Relaxed crystal structures

Na2VO2F (C2/m), relaxed in r2SCAN+U:
{"group": "C2/m", "cell": {"a": 5.348, "b": 3.008, "c": 8.077, "beta": 90.15}, "sites": [["Na", "4i", 0.33, 0, 0.3281], ["V", "2a", 0, 0, 0], ["O", "4i", 0.3405, 0, 0.8678], ["F", "2c", 0, 0, 0.5]]}

Na2VHO2 (C2/m), relaxed in r2SCAN+U:
{"group": "C2/m", "cell": {"a": 5.367, "b": 3.014, "c": 8.138, "beta": 90.21}, "sites": [["Na", "4i", 0.3306, 0, 0.3257], ["V", "2a", 0, 0, 0], ["O", "4i", 0.3403, 0, 0.8693], ["H", "2c", 0, 0, 0.5]]}

Li2VO2Cl (C2/m), relaxed in r2SCAN+U:
{"group": "C2/m", "cell": {"a": 5.427, "b": 3.04, "c": 7.888, "beta": 91}, "sites": [["Li", "4i", 0.3246, 0, 0.3006], ["V", "2a", 0, 0, 0], ["O", "4i", 0.3371, 0, 0.8664], ["Cl", "2c", 0, 0, 0.5]]}

LiV2O2F (P-3m1), relaxed in r2SCAN+U:
{"group": "P-3m1", "cell": {"a": 3.125, "c": 7.378}, "sites": [["V", "2d", "1/3", "2/3", 0.3072], ["Li", "1a", 0, 0, 0], ["F", "1b", 0, 0, 0.5], ["O", "2d", "1/3", "2/3", 0.8216]]}

LiMg2O2F (P-3m1), relaxed in r2SCAN+U:
{"group": "P-3m1", "cell": {"a": 3.069, "c": 7.315}, "sites": [["Mg", "2d", "1/3", "2/3", 0.2904], ["Li", "1a", 0, 0, 0], ["F", "1b", 0, 0, 0.5], ["O", "2d", "1/3", "2/3", 0.8155]]}

MgV2O3 (P-3m1), relaxed in r2SCAN+U:
{"group": "P-3m1", "cell": {"a": 2.996, "c": 7.558}, "sites": [["V", "2d", "1/3", "2/3", 0.3299], ["Mg", "1a", 0, 0, 0], ["O", "1b", 0, 0, 0.5], ["O", "2d", "1/3", "2/3", 0.8432]]}
